Relaxed structures from a DFT study of the reaction N-AlMeCl* + H → N-AlCl(CH2)* + H2 (hydrogen abstraction by a radical; following N-H* + AlMe2Cl → N-AlMeCl* + CH4; the grafted Al is bonded to one N and one NH2 of the surface) on AlN(10-10), with one NH2 on each top Al and one H on each top N

They can include metastable forms, forms that only their symmetry keeps from distorting, and reference structures, such as a clean host or a free molecule. Many lattices were held, and may come from another functional. Learned potentials proposed many of the starting structures, and made any amorphous part.

A slab (49 Al, 1 C, 1 Cl, 39 H and 60 N atoms, net moment 1 μB), relaxed in r2SCAN+rVV10 with the first 72 atoms held:
150
Lattice="10.556 0 0 -4.6852 8.7729 0 0 0 30" pbc="T T F"
H 1.182 0.505 6
H 3.92 1.971 6
H 6.657 3.428 6
H -1.161 4.895 6
H 1.577 6.352 6
H 4.315 7.818 6
H 2.739 0.37 6.476
H 5.476 1.83 6.475
H 8.215 3.294 6.476
H 0.396 4.754 6.476
H 3.135 6.218 6.476
H 5.872 7.679 6.476
N 1.778 0.233 6.77
N 4.515 1.695 6.77
N 7.253 3.156 6.77
N -0.566 4.62 6.77
N 2.173 6.081 6.771
N 4.91 7.544 6.77
H 8.093 1.277 7.665
H 0.274 2.738 7.665
H 3.012 4.201 7.665
H 5.75 5.662 7.665
H -2.068 7.125 7.665
H 0.67 8.586 7.665
Al 1.391 0.721 8.49
Al 4.128 2.183 8.49
Al 6.866 3.645 8.49
Al -0.952 5.107 8.49
Al 1.786 6.569 8.49
Al 4.524 8.031 8.49
N 8.298 0.921 8.608
N 0.48 2.384 8.607
N 3.218 3.846 8.607
N 5.956 5.308 8.607
N -1.863 6.77 8.607
N 0.875 8.232 8.607
N 3.023 0.95 9.423
N 5.761 2.412 9.423
N -2.057 3.875 9.423
N 0.681 5.337 9.423
N 3.418 6.799 9.423
N -4.4 8.261 9.423
Al 6.633 0.752 9.457
Al 9.371 2.214 9.457
Al 1.553 3.676 9.457
Al 4.29 5.138 9.457
Al 7.028 6.6 9.457
Al -0.79 8.062 9.457
Al 0.003 0.001 11.213
N 6.924 0.212 11.232
Al 2.741 1.463 11.213
N -0.894 1.674 11.232
Al 5.479 2.925 11.213
N 1.844 3.136 11.232
Al -2.339 4.387 11.213
N 4.581 4.598 11.232
Al 0.398 5.849 11.213
N -3.237 6.06 11.232
Al 3.136 7.311 11.213
N -0.499 7.522 11.232
Al 5.278 0.001 12.131
N 1.648 0.214 12.116
Al 8.016 1.463 12.131
N 4.386 1.676 12.116
Al 0.198 2.925 12.131
N 7.124 3.138 12.116
Al 2.936 4.387 12.131
N -0.694 4.6 12.116
Al 5.673 5.849 12.131
N 2.043 6.062 12.116
Al -2.145 7.311 12.131
N 4.781 7.524 12.116
Al 1.369 0.732 13.903
N 8.293 0.942 13.915
Al 4.108 2.193 13.901
N 0.475 2.407 13.921
Al 6.848 3.658 13.904
N 3.213 3.868 13.919
Al -0.967 5.122 13.908
N 5.951 5.33 13.92
Al 1.764 6.579 13.909
N -1.866 6.791 13.916
Al 4.498 8.04 13.905
N 0.871 8.252 13.919
Al 6.652 0.728 14.813
N 3.02 0.941 14.793
Al 9.381 2.194 14.815
N 5.756 2.402 14.794
Al 1.567 3.661 14.821
N -2.059 3.872 14.799
Al 4.304 5.12 14.817
N 0.676 5.334 14.821
Al -3.51 6.582 14.817
N 3.407 6.791 14.814
Al -0.775 8.035 14.816
N 6.144 8.251 14.792
Al 10.537 0.025 16.561
N 6.93 0.201 16.605
Al 2.724 1.492 16.564
N 9.638 1.669 16.601
Al 5.46 2.953 16.563
N 1.841 3.151 16.609
Al -2.344 4.418 16.573
N 4.58 4.61 16.605
Al 0.422 5.862 16.619
N -3.219 6.073 16.606
Al 3.105 7.298 16.602
N -0.492 7.509 16.607
N 1.648 0.205 17.379
N 4.401 1.646 17.406
N 7.125 3.138 17.394
N -0.681 4.567 17.437
N 4.791 7.502 17.422
Al 7.996 1.468 17.531
Al 0.208 2.875 17.53
Al 2.947 4.382 17.538
Al 5.704 5.824 17.529
Al -2.14 7.332 17.534
Al 0.598 8.764 17.477
N 2.046 6.061 17.556
H 1.429 0.629 18.304
H 4.16 2.035 18.334
H 6.894 3.508 18.33
H -0.806 4.822 18.423
H 4.666 7.785 18.397
N 0.471 2.16 19.188
N 3.362 3.777 19.209
N 6.087 5.279 19.234
N 8.001 1.195 19.331
N -1.909 7.162 19.332
N 0.878 8.208 19.258
Al 1.889 6.575 19.376
H -0.383 1.804 19.609
H 4.292 3.947 19.575
H 6.97 5.659 19.568
H -0.055 8.073 19.671
H 6.069 0.175 19.752
H 8.266 0.393 19.885
H 0.968 2.669 19.906
H -1.436 6.443 19.866
H -2.556 7.641 19.947
H 7.941 1.994 19.951
H 2.723 3.711 19.988
H 5.407 5.452 19.968
H 4.384 7.404 20.385
Cl 0.571 5.272 20.544
C 3.464 6.826 20.495
H 3.488 6.293 21.45
H 2.173 8.757 22.212
H 6.512 0.587 22.485

A slab (49 Al, 1 C, 1 Cl, 39 H and 60 N atoms, net moment 1 μB), relaxed in r2SCAN+rVV10 with the first 72 atoms held:
150
Lattice="10.556 0 0 -4.6852 8.7729 0 0 0 30" pbc="T T F"
H 1.182 0.505 6
H 3.92 1.971 6
H 6.657 3.428 6
H -1.161 4.895 6
H 1.577 6.352 6
H 4.315 7.818 6
H 2.739 0.37 6.476
H 5.476 1.83 6.475
H 8.215 3.294 6.476
H 0.396 4.754 6.476
H 3.135 6.218 6.476
H 5.872 7.679 6.476
N 1.778 0.233 6.77
N 4.515 1.695 6.77
N 7.253 3.156 6.77
N -0.566 4.62 6.77
N 2.173 6.081 6.771
N 4.91 7.544 6.77
H 8.093 1.277 7.665
H 0.274 2.738 7.665
H 3.012 4.201 7.665
H 5.75 5.662 7.665
H -2.068 7.125 7.665
H 0.67 8.586 7.665
Al 1.391 0.721 8.49
Al 4.128 2.183 8.49
Al 6.866 3.645 8.49
Al -0.952 5.107 8.49
Al 1.786 6.569 8.49
Al 4.524 8.031 8.49
N 8.298 0.921 8.608
N 0.48 2.384 8.607
N 3.218 3.846 8.607
N 5.956 5.308 8.607
N -1.863 6.77 8.607
N 0.875 8.232 8.607
N 3.023 0.95 9.423
N 5.761 2.412 9.423
N -2.057 3.875 9.423
N 0.681 5.337 9.423
N 3.418 6.799 9.423
N -4.4 8.261 9.423
Al 6.633 0.752 9.457
Al 9.371 2.214 9.457
Al 1.553 3.676 9.457
Al 4.29 5.138 9.457
Al 7.028 6.6 9.457
Al -0.79 8.062 9.457
Al 0.003 0.001 11.213
N 6.924 0.212 11.232
Al 2.741 1.463 11.213
N -0.894 1.674 11.232
Al 5.479 2.925 11.213
N 1.844 3.136 11.232
Al -2.339 4.387 11.213
N 4.581 4.598 11.232
Al 0.398 5.849 11.213
N -3.237 6.06 11.232
Al 3.136 7.311 11.213
N -0.499 7.522 11.232
Al 5.278 0.001 12.131
N 1.648 0.214 12.116
Al 8.016 1.463 12.131
N 4.386 1.676 12.116
Al 0.198 2.925 12.131
N 7.124 3.138 12.116
Al 2.936 4.387 12.131
N -0.694 4.6 12.116
Al 5.673 5.849 12.131
N 2.043 6.062 12.116
Al -2.145 7.311 12.131
N 4.781 7.524 12.116
Al 1.368 0.732 13.903
N 8.293 0.942 13.915
Al 4.108 2.193 13.901
N 0.475 2.407 13.921
Al 6.848 3.658 13.904
N 3.213 3.868 13.919
Al -0.967 5.122 13.909
N 5.95 5.33 13.92
Al 1.764 6.579 13.909
N -1.866 6.791 13.916
Al 4.497 8.04 13.905
N 0.871 8.252 13.919
Al 6.652 0.728 14.813
N 3.019 0.941 14.792
Al 9.38 2.195 14.815
N 5.756 2.402 14.795
Al 1.566 3.661 14.821
N -2.06 3.872 14.799
Al 4.303 5.12 14.817
N 0.676 5.334 14.822
Al -3.511 6.582 14.817
N 3.406 6.791 14.815
Al -0.776 8.034 14.816
N 6.143 8.25 14.792
Al 10.537 0.025 16.561
N 6.93 0.201 16.604
Al 2.723 1.492 16.563
N 9.636 1.669 16.6
Al 5.458 2.953 16.563
N 1.841 3.151 16.609
Al -2.345 4.418 16.573
N 4.578 4.61 16.606
Al 0.422 5.861 16.619
N -3.221 6.073 16.606
Al 3.104 7.298 16.603
N -0.493 7.508 16.607
N 1.648 0.204 17.376
N 4.4 1.646 17.405
N 7.123 3.139 17.394
N -0.682 4.566 17.438
N 4.79 7.503 17.422
Al 7.995 1.469 17.53
Al 0.208 2.874 17.53
Al 2.945 4.382 17.54
Al 5.702 5.825 17.529
Al -2.141 7.332 17.534
Al 0.597 8.763 17.476
N 2.045 6.062 17.558
H 1.424 0.629 18.301
H 4.158 2.032 18.334
H 6.893 3.507 18.331
H -0.804 4.821 18.423
H 4.666 7.784 18.397
N 0.474 2.152 19.185
N 3.356 3.773 19.211
N 6.081 5.283 19.237
N 8 1.198 19.33
N -1.913 7.165 19.333
N 0.875 8.21 19.257
Al 1.885 6.577 19.378
H -0.379 1.816 19.623
H 4.288 3.944 19.572
H 6.96 5.669 19.575
H -0.059 8.076 19.669
H 6.066 0.176 19.751
H 8.273 0.397 19.883
H 7.944 1.998 19.949
H 1.007 2.639 19.892
H -1.444 6.447 19.871
H -2.559 7.651 19.945
H 2.719 3.743 19.994
H 5.397 5.452 19.966
H 4.369 7.416 20.406
Cl 0.565 5.27 20.539
C 3.454 6.827 20.506
H 3.478 6.288 21.457
H 2.091 8.692 22.213
H 6.415 0.518 22.472

A slab (49 Al, 1 C, 1 Cl, 37 H and 60 N atoms, net moment 1 μB), relaxed in r2SCAN+rVV10 with the first 72 atoms held:
148
Lattice="10.556 0 0 -4.6852 8.7729 0 0 0 30" pbc="T T F"
H 1.182 0.505 6
H 3.92 1.971 6
H 6.657 3.428 6
H -1.161 4.895 6
H 1.577 6.352 6
H 4.315 7.818 6
H 2.739 0.37 6.476
H 5.476 1.83 6.475
H 8.215 3.294 6.476
H 0.396 4.754 6.476
H 3.135 6.218 6.476
H 5.872 7.679 6.476
N 1.778 0.233 6.77
N 4.515 1.695 6.77
N 7.253 3.156 6.77
N -0.566 4.62 6.77
N 2.173 6.081 6.771
N 4.91 7.544 6.77
H 8.093 1.277 7.665
H 0.274 2.738 7.665
H 3.012 4.201 7.665
H 5.75 5.662 7.665
H -2.068 7.125 7.665
H 0.67 8.586 7.665
Al 1.391 0.721 8.49
Al 4.128 2.183 8.49
Al 6.866 3.645 8.49
Al -0.952 5.107 8.49
Al 1.786 6.569 8.49
Al 4.524 8.031 8.49
N 8.298 0.921 8.608
N 0.48 2.384 8.607
N 3.218 3.846 8.607
N 5.956 5.308 8.607
N -1.863 6.77 8.607
N 0.875 8.232 8.607
N 3.023 0.95 9.423
N 5.761 2.412 9.423
N -2.057 3.875 9.423
N 0.681 5.337 9.423
N 3.418 6.799 9.423
N -4.4 8.261 9.423
Al 6.633 0.752 9.457
Al 9.371 2.214 9.457
Al 1.553 3.676 9.457
Al 4.29 5.138 9.457
Al 7.028 6.6 9.457
Al -0.79 8.062 9.457
Al 0.003 0.001 11.213
N 6.924 0.212 11.232
Al 2.741 1.463 11.213
N -0.894 1.674 11.232
Al 5.479 2.925 11.213
N 1.844 3.136 11.232
Al -2.339 4.387 11.213
N 4.581 4.598 11.232
Al 0.398 5.849 11.213
N -3.237 6.06 11.232
Al 3.136 7.311 11.213
N -0.499 7.522 11.232
Al 5.278 0.001 12.131
N 1.648 0.214 12.116
Al 8.016 1.463 12.131
N 4.386 1.676 12.116
Al 0.198 2.925 12.131
N 7.124 3.138 12.116
Al 2.936 4.387 12.131
N -0.694 4.6 12.116
Al 5.673 5.849 12.131
N 2.043 6.062 12.116
Al -2.145 7.311 12.131
N 4.781 7.524 12.116
Al 1.372 0.731 13.907
N 8.292 0.944 13.915
Al 4.109 2.194 13.903
N 0.476 2.404 13.918
Al 6.848 3.655 13.907
N 3.214 3.868 13.918
Al -0.97 5.122 13.905
N 5.954 5.328 13.919
Al 1.766 6.578 13.908
N -1.867 6.794 13.916
Al 4.5 8.043 13.904
N 0.872 8.252 13.919
Al 6.65 0.728 14.817
N 3.023 0.943 14.804
Al 9.382 2.194 14.815
N 5.751 2.401 14.805
Al 1.563 3.658 14.811
N -2.059 3.871 14.799
Al 4.307 5.121 14.812
N 0.672 5.331 14.81
Al -3.51 6.581 14.817
N 3.414 6.793 14.806
Al -0.774 8.037 14.819
N 6.147 8.251 14.798
Al 10.531 0.02 16.569
N 6.93 0.211 16.605
Al 2.733 1.482 16.578
N 9.646 1.669 16.599
Al 5.471 2.938 16.581
N 1.847 3.137 16.599
Al -2.342 4.418 16.574
N 4.584 4.594 16.603
Al 0.414 5.876 16.602
N -3.225 6.071 16.606
Al 3.101 7.311 16.594
N -0.506 7.517 16.608
N 1.638 0.212 17.396
N 7.137 3.134 17.398
N -0.675 4.576 17.431
N 4.789 7.492 17.427
Al 8.004 1.464 17.536
N 4.408 1.632 17.457
Al 0.206 2.883 17.526
Al 2.92 4.416 17.453
Al 5.701 5.816 17.53
N 2.04 6.072 17.482
Al -2.148 7.329 17.538
Al 0.625 8.711 17.523
H 1.476 0.606 18.337
H 6.906 3.506 18.336
H 4.234 1.952 18.414
H -0.801 4.836 18.416
H 4.635 7.772 18.401
N 0.489 2.272 19.229
N 6.083 5.227 19.22
N 8.052 1.139 19.317
N 2.991 4.293 19.304
N -1.974 7.142 19.33
N 0.939 8.051 19.254
Al 2.007 6.291 19.411
H -0.256 1.638 19.516
H 6.962 5.625 19.55
H 2.419 3.577 19.745
H 0.029 7.925 19.706
H 8.234 0.266 19.804
H 3.891 4.265 19.77
H 1.463 8.751 19.783
H -1.448 6.473 19.879
H 8.123 1.898 19.983
H 0.541 2.961 19.974
H 5.438 5.317 19.993
H -2.586 7.657 19.951
Cl 0.412 5.327 20.646
C 3.41 7.045 20.565
H 4.499 6.965 20.552
H 3.092 7.536 21.492

A slab (49 Al, 1 C, 1 Cl, 37 H and 60 N atoms, net moment 1 μB), relaxed in r2SCAN+rVV10 with the first 72 atoms held:
148
Lattice="10.556 0 0 -4.6852 8.7729 0 0 0 30" pbc="T T F"
H 1.182 0.505 6
H 3.92 1.971 6
H 6.657 3.428 6
H -1.161 4.895 6
H 1.577 6.352 6
H 4.315 7.818 6
H 2.739 0.37 6.476
H 5.476 1.83 6.475
H 8.215 3.294 6.476
H 0.396 4.754 6.476
H 3.135 6.218 6.476
H 5.872 7.679 6.476
N 1.778 0.233 6.77
N 4.515 1.695 6.77
N 7.253 3.156 6.77
N -0.566 4.62 6.77
N 2.173 6.081 6.771
N 4.91 7.544 6.77
H 8.093 1.277 7.665
H 0.274 2.738 7.665
H 3.012 4.201 7.665
H 5.75 5.662 7.665
H -2.068 7.125 7.665
H 0.67 8.586 7.665
Al 1.391 0.721 8.49
Al 4.128 2.183 8.49
Al 6.866 3.645 8.49
Al -0.952 5.107 8.49
Al 1.786 6.569 8.49
Al 4.524 8.031 8.49
N 8.298 0.921 8.608
N 0.48 2.384 8.607
N 3.218 3.846 8.607
N 5.956 5.308 8.607
N -1.863 6.77 8.607
N 0.875 8.232 8.607
N 3.023 0.95 9.423
N 5.761 2.412 9.423
N -2.057 3.875 9.423
N 0.681 5.337 9.423
N 3.418 6.799 9.423
N -4.4 8.261 9.423
Al 6.633 0.752 9.457
Al 9.371 2.214 9.457
Al 1.553 3.676 9.457
Al 4.29 5.138 9.457
Al 7.028 6.6 9.457
Al -0.79 8.062 9.457
Al 0.003 0.001 11.213
N 6.924 0.212 11.232
Al 2.741 1.463 11.213
N -0.894 1.674 11.232
Al 5.479 2.925 11.213
N 1.844 3.136 11.232
Al -2.339 4.387 11.213
N 4.581 4.598 11.232
Al 0.398 5.849 11.213
N -3.237 6.06 11.232
Al 3.136 7.311 11.213
N -0.499 7.522 11.232
Al 5.278 0.001 12.131
N 1.648 0.214 12.116
Al 8.016 1.463 12.131
N 4.386 1.676 12.116
Al 0.198 2.925 12.131
N 7.124 3.138 12.116
Al 2.936 4.387 12.131
N -0.694 4.6 12.116
Al 5.673 5.849 12.131
N 2.043 6.062 12.116
Al -2.145 7.311 12.131
N 4.781 7.524 12.116
Al 1.371 0.731 13.907
N 8.292 0.943 13.915
Al 4.108 2.194 13.903
N 0.476 2.404 13.918
Al 6.847 3.655 13.907
N 3.213 3.868 13.918
Al -0.97 5.122 13.905
N 5.953 5.328 13.919
Al 1.766 6.578 13.909
N -1.867 6.793 13.915
Al 4.5 8.043 13.904
N 0.871 8.251 13.919
Al 6.65 0.727 14.817
N 3.023 0.943 14.804
Al 9.382 2.194 14.815
N 5.751 2.401 14.804
Al 1.563 3.658 14.812
N -2.06 3.871 14.799
Al 4.307 5.121 14.813
N 0.672 5.331 14.81
Al -3.511 6.581 14.816
N 3.414 6.793 14.807
Al -0.774 8.036 14.819
N 6.146 8.251 14.798
Al 10.53 0.02 16.569
N 6.93 0.211 16.604
Al 2.733 1.482 16.577
N 9.645 1.669 16.599
Al 5.47 2.938 16.581
N 1.847 3.136 16.601
Al -2.343 4.418 16.574
N 4.584 4.594 16.604
Al 0.413 5.876 16.602
N -3.226 6.071 16.605
Al 3.101 7.311 16.595
N -0.506 7.517 16.608
N 1.638 0.212 17.396
N 7.137 3.133 17.398
N -0.676 4.576 17.431
N 4.788 7.492 17.428
Al 8.003 1.464 17.535
N 4.408 1.632 17.457
Al 0.206 2.882 17.527
Al 2.92 4.417 17.455
Al 5.701 5.817 17.53
N 2.039 6.072 17.481
Al -2.149 7.329 17.537
Al 0.625 8.711 17.522
H 1.475 0.606 18.337
H 6.906 3.509 18.335
H 4.233 1.951 18.414
H -0.8 4.836 18.417
H 4.633 7.77 18.403
N 0.487 2.272 19.23
N 6.084 5.224 19.217
N 8.055 1.135 19.314
N 2.976 4.295 19.309
N -1.981 7.142 19.33
N 0.932 8.047 19.253
Al 2 6.285 19.411
H -0.258 1.636 19.514
H 6.962 5.619 19.553
H 2.404 3.574 19.739
H 0.019 7.919 19.7
H 8.23 0.259 19.798
H 3.869 4.272 19.787
H 1.453 8.743 19.788
H -1.458 6.474 19.882
H -2.595 7.659 19.948
H 8.109 1.889 19.987
H 0.532 2.961 19.976
H 5.438 5.301 19.991
Cl 0.399 5.327 20.646
H 4.492 6.93 20.57
C 3.406 7.044 20.562
H 3.091 7.579 21.465

A slab (49 Al, 1 C, 1 Cl, 37 H and 60 N atoms, net moment 1 μB), relaxed in r2SCAN+rVV10 with the first 72 atoms held:
148
Lattice="10.556 0 0 -4.6852 8.7729 0 0 0 30" pbc="T T F"
H 1.182 0.505 6
H 3.92 1.971 6
H 6.657 3.428 6
H -1.161 4.895 6
H 1.577 6.352 6
H 4.315 7.818 6
H 2.739 0.37 6.476
H 5.476 1.83 6.475
H 8.215 3.294 6.476
H 0.396 4.754 6.476
H 3.135 6.218 6.476
H 5.872 7.679 6.476
N 1.778 0.233 6.77
N 4.515 1.695 6.77
N 7.253 3.156 6.77
N -0.566 4.62 6.77
N 2.173 6.081 6.771
N 4.91 7.544 6.77
H 8.093 1.277 7.665
H 0.274 2.738 7.665
H 3.012 4.201 7.665
H 5.75 5.662 7.665
H -2.068 7.125 7.665
H 0.67 8.586 7.665
Al 1.391 0.721 8.49
Al 4.128 2.183 8.49
Al 6.866 3.645 8.49
Al -0.952 5.107 8.49
Al 1.786 6.569 8.49
Al 4.524 8.031 8.49
N 8.298 0.921 8.608
N 0.48 2.384 8.607
N 3.218 3.846 8.607
N 5.956 5.308 8.607
N -1.863 6.77 8.607
N 0.875 8.232 8.607
N 3.023 0.95 9.423
N 5.761 2.412 9.423
N -2.057 3.875 9.423
N 0.681 5.337 9.423
N 3.418 6.799 9.423
N -4.4 8.261 9.423
Al 6.633 0.752 9.457
Al 9.371 2.214 9.457
Al 1.553 3.676 9.457
Al 4.29 5.138 9.457
Al 7.028 6.6 9.457
Al -0.79 8.062 9.457
Al 0.003 0.001 11.213
N 6.924 0.212 11.232
Al 2.741 1.463 11.213
N -0.894 1.674 11.232
Al 5.479 2.925 11.213
N 1.844 3.136 11.232
Al -2.339 4.387 11.213
N 4.581 4.598 11.232
Al 0.398 5.849 11.213
N -3.237 6.06 11.232
Al 3.136 7.311 11.213
N -0.499 7.522 11.232
Al 5.278 0.001 12.131
N 1.648 0.214 12.116
Al 8.016 1.463 12.131
N 4.386 1.676 12.116
Al 0.198 2.925 12.131
N 7.124 3.138 12.116
Al 2.936 4.387 12.131
N -0.694 4.6 12.116
Al 5.673 5.849 12.131
N 2.043 6.062 12.116
Al -2.145 7.311 12.131
N 4.781 7.524 12.116
Al 1.372 0.731 13.907
N 8.292 0.943 13.915
Al 4.109 2.193 13.904
N 0.476 2.404 13.918
Al 6.847 3.655 13.908
N 3.214 3.867 13.917
Al -0.97 5.121 13.907
N 5.954 5.328 13.918
Al 1.766 6.578 13.909
N -1.866 6.793 13.916
Al 4.5 8.042 13.904
N 0.872 8.252 13.919
Al 6.65 0.727 14.818
N 3.024 0.943 14.804
Al 9.383 2.194 14.814
N 5.752 2.401 14.807
Al 1.564 3.657 14.811
N -2.06 3.87 14.801
Al 4.307 5.12 14.81
N 0.673 5.331 14.81
Al -3.509 6.581 14.815
N 3.413 6.793 14.806
Al -0.773 8.036 14.82
N 6.146 8.251 14.797
Al 10.531 0.021 16.568
N 6.929 0.212 16.605
Al 2.734 1.48 16.579
N 9.646 1.67 16.597
Al 5.468 2.937 16.584
N 1.85 3.135 16.598
Al -2.341 4.417 16.577
N 4.585 4.593 16.598
Al 0.416 5.874 16.604
N -3.223 6.069 16.602
Al 3.099 7.311 16.594
N -0.504 7.515 16.608
N 1.638 0.209 17.393
N 7.134 3.137 17.409
N -0.673 4.572 17.431
N 4.786 7.493 17.423
Al 8.007 1.463 17.533
N 4.409 1.629 17.46
Al 0.21 2.88 17.527
Al 2.922 4.416 17.454
Al 5.702 5.82 17.52
N 2.041 6.071 17.485
Al -2.146 7.327 17.538
Al 0.626 8.707 17.527
H 1.481 0.602 18.335
H 4.234 1.949 18.418
H 6.904 3.479 18.355
H -0.795 4.835 18.416
H 4.642 7.755 18.404
N 0.507 2.26 19.223
N 6.025 5.265 19.235
N 8.058 1.131 19.315
N 3.014 4.311 19.306
N -1.959 7.151 19.329
N 0.963 8.048 19.256
Al 2.008 6.274 19.422
H -0.228 1.62 19.518
H 6.946 5.569 19.548
H 3.94 4.298 19.724
H 0.063 7.938 19.731
H 8.298 0.266 19.783
H 2.473 3.587 19.771
H 1.506 8.751 19.763
H -1.432 6.479 19.873
H -2.615 7.615 19.945
H 8.177 1.89 19.975
H 0.572 2.944 19.971
H 5.392 5.584 19.96
Cl 0.389 5.293 20.617
C 3.35 6.98 20.683
H 4.164 6.415 21.144
H 3.139 7.853 21.311

A slab (49 Al, 1 C, 1 Cl, 37 H and 60 N atoms, net moment 1 μB), relaxed in r2SCAN+rVV10 with the first 72 atoms held:
148
Lattice="10.556 0 0 -4.6852 8.7729 0 0 0 30" pbc="T T F"
H 1.182 0.505 6
H 3.92 1.971 6
H 6.657 3.428 6
H -1.161 4.895 6
H 1.577 6.352 6
H 4.315 7.818 6
H 2.739 0.37 6.476
H 5.476 1.83 6.475
H 8.215 3.294 6.476
H 0.396 4.754 6.476
H 3.135 6.218 6.476
H 5.872 7.679 6.476
N 1.778 0.233 6.77
N 4.515 1.695 6.77
N 7.253 3.156 6.77
N -0.566 4.62 6.77
N 2.173 6.081 6.771
N 4.91 7.544 6.77
H 8.093 1.277 7.665
H 0.274 2.738 7.665
H 3.012 4.201 7.665
H 5.75 5.662 7.665
H -2.068 7.125 7.665
H 0.67 8.586 7.665
Al 1.391 0.721 8.49
Al 4.128 2.183 8.49
Al 6.866 3.645 8.49
Al -0.952 5.107 8.49
Al 1.786 6.569 8.49
Al 4.524 8.031 8.49
N 8.298 0.921 8.608
N 0.48 2.384 8.607
N 3.218 3.846 8.607
N 5.956 5.308 8.607
N -1.863 6.77 8.607
N 0.875 8.232 8.607
N 3.023 0.95 9.423
N 5.761 2.412 9.423
N -2.057 3.875 9.423
N 0.681 5.337 9.423
N 3.418 6.799 9.423
N -4.4 8.261 9.423
Al 6.633 0.752 9.457
Al 9.371 2.214 9.457
Al 1.553 3.676 9.457
Al 4.29 5.138 9.457
Al 7.028 6.6 9.457
Al -0.79 8.062 9.457
Al 0.003 0.001 11.213
N 6.924 0.212 11.232
Al 2.741 1.463 11.213
N -0.894 1.674 11.232
Al 5.479 2.925 11.213
N 1.844 3.136 11.232
Al -2.339 4.387 11.213
N 4.581 4.598 11.232
Al 0.398 5.849 11.213
N -3.237 6.06 11.232
Al 3.136 7.311 11.213
N -0.499 7.522 11.232
Al 5.278 0.001 12.131
N 1.648 0.214 12.116
Al 8.016 1.463 12.131
N 4.386 1.676 12.116
Al 0.198 2.925 12.131
N 7.124 3.138 12.116
Al 2.936 4.387 12.131
N -0.694 4.6 12.116
Al 5.673 5.849 12.131
N 2.043 6.062 12.116
Al -2.145 7.311 12.131
N 4.781 7.524 12.116
Al 1.369 0.732 13.903
N 8.293 0.943 13.915
Al 4.108 2.194 13.901
N 0.475 2.408 13.921
Al 6.848 3.659 13.904
N 3.213 3.868 13.919
Al -0.966 5.122 13.909
N 5.951 5.331 13.919
Al 1.764 6.579 13.909
N -1.866 6.792 13.916
Al 4.498 8.041 13.905
N 0.871 8.252 13.919
Al 6.652 0.728 14.813
N 3.019 0.942 14.793
Al 9.381 2.195 14.815
N 5.756 2.403 14.794
Al 1.566 3.661 14.82
N -2.059 3.873 14.799
Al 4.303 5.121 14.816
N 0.676 5.335 14.822
Al -3.51 6.583 14.816
N 3.407 6.792 14.814
Al -0.775 8.035 14.817
N 6.143 8.251 14.793
Al 10.536 0.026 16.563
N 6.93 0.202 16.604
Al 2.725 1.493 16.565
N 9.636 1.669 16.601
Al 5.458 2.954 16.562
N 1.839 3.151 16.609
Al -2.345 4.42 16.573
N 4.579 4.611 16.604
Al 0.423 5.864 16.62
N -3.22 6.076 16.605
Al 3.104 7.299 16.603
N -0.492 7.51 16.608
N 1.647 0.207 17.382
N 4.401 1.646 17.405
N 7.123 3.141 17.393
N -0.681 4.57 17.437
N 4.79 7.503 17.422
Al 7.993 1.47 17.53
Al 0.206 2.877 17.529
Al 2.946 4.381 17.536
Al 5.703 5.825 17.527
Al -2.14 7.333 17.535
Al 0.598 8.764 17.478
N 2.047 6.062 17.557
H 1.436 0.63 18.309
H 4.162 2.044 18.33
H 6.891 3.508 18.33
H -0.804 4.824 18.423
H 4.665 7.78 18.398
N 0.457 2.17 19.193
N 3.358 3.766 19.2
N 6.079 5.283 19.234
N 7.988 1.201 19.331
N -1.909 7.161 19.333
N 0.879 8.204 19.258
Al 1.9 6.574 19.381
H -0.396 1.774 19.58
H 4.271 3.965 19.592
H 6.963 5.661 19.569
H -0.056 8.064 19.667
H 6.062 0.176 19.753
H 8.247 0.397 19.885
H 7.966 2.007 19.944
H 0.883 2.717 19.928
H -1.438 6.441 19.867
H -2.559 7.637 19.948
H 2.707 3.631 19.96
H 5.397 5.47 19.963
H 4.371 7.467 20.403
C 3.48 6.841 20.494
Cl 0.575 5.277 20.551
H 3.531 6.279 21.431
